Relaxed structures: I4/mmm MoSi2(001) on Pa-3 PtP2(110)

9 cells of MoSi2(001) on 2 of PtP2(110), with [1-30] along [1-11]; the film is strained by +3.1% and −2.8% in the plane and +0.4% along its normal. The learned potential PET-MAD placed the film on the substrate, for up to three pairs of terminations. DFT then relaxed up to 6 Å on each side of the interface, with the rest of the substrate held and the rest of the film rigid, and the same atoms of each slab alone.

The interface (27 Mo, 88 P, 44 Pt and 54 Si atoms), relaxed in r2SCAN+rVV10:
213
Lattice="5.7128 8.0792 0 -5.7128 8.0792 0 0 0 48" pbc="T T F"
P -2.155 8.994 7.322
P 3.558 8.994 7.322
P 2.208 4.768 8.034
P 2.208 12.847 8.034
Pt -0.107 0.213 8.289
P -2.124 3.024 8.264
Pt 0.047 3.969 8.321
Pt -0.107 8.292 8.289
P -2.124 11.103 8.264
Pt 0.047 12.048 8.321
P -3.516 8.157 8.925
P 2.197 8.157 8.925
P -0.633 6.109 9.098
P -0.633 14.188 9.098
Pt -2.838 6.041 10.052
Pt 2.874 6.041 10.052
P 0.661 2.872 10.203
P 0.661 10.951 10.203
P -0.654 1.165 10.273
P -0.654 9.244 10.273
Pt -2.871 10.087 10.299
Pt 2.842 10.087 10.299
P 0.617 6.07 10.942
P 0.617 14.149 10.942
P -2.233 4.071 11.29
P -2.233 12.15 11.29
P -2.236 7.157 12.15
P 3.477 7.157 12.15
Pt -0.002 4.056 12.165
Pt -0.001 8.055 12.191
P -3.496 8.92 12.225
P 2.217 8.92 12.225
Pt -0.002 12.135 12.165
Pt -0.001 16.134 12.191
P 2.228 4.04 13.067
P 2.228 12.119 13.067
P -0.628 2.02 13.311
P -0.628 10.099 13.311
P -0.628 5.171 14.199
Pt -2.856 6.059 14.199
Pt 2.856 6.059 14.199
P 0.628 6.947 14.199
Pt -2.856 10.099 14.199
Pt 2.856 10.099 14.199
P -0.628 13.251 14.199
P 0.628 15.027 14.199
P 0.628 2.02 15.087
P 0.628 10.099 15.087
P -2.229 8.079 15.331
P 3.484 8.079 15.331
Pt 0 0 16.219
P -2.229 3.152 16.219
Pt 0 4.04 16.219
P -3.484 4.928 16.219
P 2.228 4.928 16.219
Pt 0 8.079 16.219
P -2.229 11.231 16.219
Pt 0 12.119 16.219
P -3.484 8.079 17.107
P 2.228 8.079 17.107
P -0.628 6.059 17.351
P -0.628 14.139 17.351
P -0.628 1.132 18.239
P 0.628 2.908 18.239
Pt -2.856 6.059 18.239
Pt 2.856 6.059 18.239
P -0.628 9.211 18.239
Pt -2.856 10.099 18.239
Pt 2.856 10.099 18.239
P 0.628 10.987 18.239
P 0.628 6.059 19.127
P 0.628 14.139 19.127
P -2.228 4.04 19.371
P -2.228 12.119 19.371
Pt 0 0 20.259
Pt 0 4.04 20.259
P -2.228 7.191 20.259
P 3.484 7.191 20.259
Pt 0 8.079 20.259
P -3.484 8.967 20.259
P 2.228 8.967 20.259
Pt 0 12.119 20.259
P 2.228 4.04 21.147
P 2.228 12.119 21.147
P -0.628 2.02 21.39
P -0.628 10.099 21.39
P -0.628 5.171 22.278
Pt -2.856 6.059 22.278
Pt 2.856 6.059 22.278
P 0.628 6.947 22.278
Pt -2.856 10.099 22.278
Pt 2.856 10.099 22.278
P -0.628 13.251 22.278
P 0.628 15.027 22.278
P 0.628 2.02 23.166
P 0.628 10.099 23.166
P -2.229 8.079 23.41
P 3.484 8.079 23.41
Pt -0.009 4.049 24.323
P 2.215 4.948 24.317
Pt -0.001 8.088 24.301
Pt 5.699 8.091 24.29
P 3.483 11.222 24.318
P -2.243 11.252 24.291
Pt -0.008 12.125 24.257
P 2.222 12.993 24.281
P -3.499 8.084 25.167
P 2.222 8.089 25.203
P -0.652 14.133 25.406
P -0.616 6.052 25.463
P -0.651 1.157 26.342
Pt -2.861 6.035 26.279
P -0.658 9.273 26.286
Pt -2.894 10.136 26.296
P 0.613 11.027 26.252
P 0.577 2.945 26.397
Pt 2.834 6.06 26.377
Pt 2.833 10.12 26.361
P 0.651 14.154 27.158
P 0.623 6.042 27.297
P -2.242 12.101 27.516
P -2.242 4.025 27.62
P -2.256 7.213 28.192
Pt -0.12 8.072 28.245
P -3.506 8.949 28.223
Pt -0.016 12.166 28.196
Pt -5.666 8.066 28.253
P 2.078 8.939 28.325
P 3.545 7.285 28.35
Pt -0.064 4.092 28.54
P 2.012 12.362 29.328
P 2.343 3.82 29.485
Si -2.938 6.258 30.148
Si -2.747 9.857 30.21
Si -1.381 3.095 30.462
Si 0.919 5.24 30.548
Si -0.707 7.618 30.523
Si -5.345 8.576 30.541
Si 1.779 9.468 30.505
Si -0.327 12.176 30.538
Si 3.512 6.782 30.556
Mo -0.541 9.904 31.686
Mo 2.06 11.643 31.725
Mo 0.77 2.75 31.79
Mo 3.218 4.58 31.769
Mo -1.171 5.412 31.816
Mo 3.904 9.013 31.839
Mo 0.079 14.43 31.779
Mo 1.399 7.258 31.873
Mo -3.074 8.075 31.858
Si -3.409 5.834 33.001
Si -2.741 10.369 33.006
Si -0.223 12.158 33.027
Si -1.448 3.171 33.058
Si 1.046 4.989 33.087
Si 3.621 6.743 33.09
Si -0.862 7.669 33.079
Si -5.284 8.594 33.073
Si 1.7 9.514 33.073
Si 0.748 2.732 34.376
Si -1.182 5.428 34.388
Si 1.373 7.229 34.401
Si -3.073 8.115 34.391
Si 3.912 9.02 34.387
Si -0.542 9.917 34.362
Si 2.013 11.716 34.384
Si -2.437 12.603 34.386
Si 0.113 14.407 34.367
Mo -1.483 3.183 35.684
Mo 1.056 4.978 35.684
Mo -3.387 5.876 35.684
Mo 3.595 6.774 35.684
Mo -0.848 7.671 35.684
Mo -5.291 8.569 35.684
Mo 1.691 9.467 35.684
Mo -2.752 10.364 35.684
Mo -0.213 12.16 35.684
Si 0.738 2.733 36.957
Si -1.166 5.426 36.957
Si 1.373 7.222 36.957
Si -3.07 8.119 36.957
Si 3.912 9.017 36.957
Si -0.531 9.915 36.957
Si 2.008 11.71 36.957
Si -2.436 12.608 36.957
Si 0.103 14.403 36.957
Si -1.482 3.182 38.261
Si 1.057 4.977 38.261
Si -3.386 5.875 38.261
Si 3.596 6.773 38.261
Si -0.847 7.67 38.261
Si -5.29 8.568 38.261
Si 1.692 9.466 38.261
Si -2.751 10.364 38.261
Si -0.212 12.159 38.261
Mo 0.739 2.734 39.511
Mo -1.165 5.427 39.511
Mo 1.374 7.222 39.511
Mo -3.07 8.12 39.511
Mo 3.913 9.017 39.511
Mo -0.531 9.915 39.511
Mo 2.008 11.71 39.511
Mo -2.435 12.608 39.511
Mo 0.104 14.403 39.511
Si -1.481 3.182 40.756
Si 1.058 4.977 40.756
Si -3.385 5.875 40.756
Si 3.597 6.772 40.756
Si -0.846 7.67 40.756
Si -5.289 8.568 40.756
Si 1.693 9.465 40.756
Si -2.75 10.363 40.756
Si -0.211 12.159 40.756

The strained slab of I4/mmm MoSi2(001) alone (27 Mo and 54 Si atoms), relaxed in r2SCAN+rVV10:
81
Lattice="5.7128 8.0792 0 -5.7128 8.0792 0 0 0 24" pbc="T T F"
Si 0.372 0.567 6.919
Si -1.532 3.26 6.919
Si 1.007 5.056 6.919
Si -3.437 5.953 6.919
Si 3.546 6.851 6.919
Si -0.898 7.749 6.919
Si 1.641 9.544 6.919
Si -2.802 10.442 6.919
Si -0.263 12.237 6.919
Mo 0.689 2.811 8.12
Mo 3.228 4.607 8.12
Mo -1.215 5.505 8.12
Mo 1.324 7.3 8.12
Mo -3.119 8.198 8.12
Mo 3.863 9.095 8.12
Mo -0.58 9.993 8.12
Mo 1.959 11.788 8.12
Mo 0.054 14.481 8.12
Si 0.372 0.567 9.403
Si -1.533 3.26 9.403
Si 1.006 5.056 9.403
Si -3.437 5.953 9.403
Si 3.545 6.851 9.403
Si -0.898 7.749 9.403
Si 1.641 9.544 9.403
Si -2.802 10.442 9.403
Si -0.263 12.237 9.403
Si 0.688 2.81 10.703
Si 3.227 4.606 10.703
Si -1.217 5.504 10.703
Si 1.322 7.299 10.703
Si -3.121 8.197 10.703
Si 3.861 9.094 10.703
Si -0.582 9.992 10.703
Si 1.957 11.787 10.703
Si 0.053 14.48 10.703
Mo 0.37 0.566 12.003
Mo -1.534 3.259 12.003
Mo 1.005 5.054 12.003
Mo -3.438 5.952 12.003
Mo 3.544 6.85 12.003
Mo -0.899 7.748 12.003
Mo 1.64 9.543 12.003
Mo -2.804 10.441 12.003
Mo -0.265 12.236 12.003
Si 0.686 2.809 13.276
Si 3.226 4.605 13.276
Si -1.218 5.503 13.276
Si 1.321 7.298 13.276
Si -3.122 8.196 13.276
Si 3.86 9.093 13.276
Si -0.583 9.991 13.276
Si 1.956 11.786 13.276
Si 0.052 14.479 13.276
Si 0.371 0.565 14.58
Si -1.533 3.258 14.58
Si 1.006 5.054 14.58
Si -3.438 5.951 14.58
Si 3.545 6.849 14.58
Si -0.899 7.747 14.58
Si 1.64 9.542 14.58
Si -2.803 10.44 14.58
Si -0.264 12.235 14.58
Mo 0.687 2.81 15.83
Mo 3.226 4.605 15.83
Mo -1.217 5.503 15.83
Mo 1.322 7.298 15.83
Mo -3.121 8.196 15.83
Mo 3.861 9.094 15.83
Mo -0.582 9.991 15.83
Mo 1.957 11.787 15.83
Mo 0.053 14.48 15.83
Si 0.372 0.565 17.076
Si -1.532 3.258 17.076
Si 1.007 5.053 17.076
Si -3.437 5.951 17.076
Si 3.546 6.849 17.076
Si -0.898 7.746 17.076
Si 1.641 9.542 17.076
Si -2.802 10.439 17.076
Si -0.263 12.235 17.076
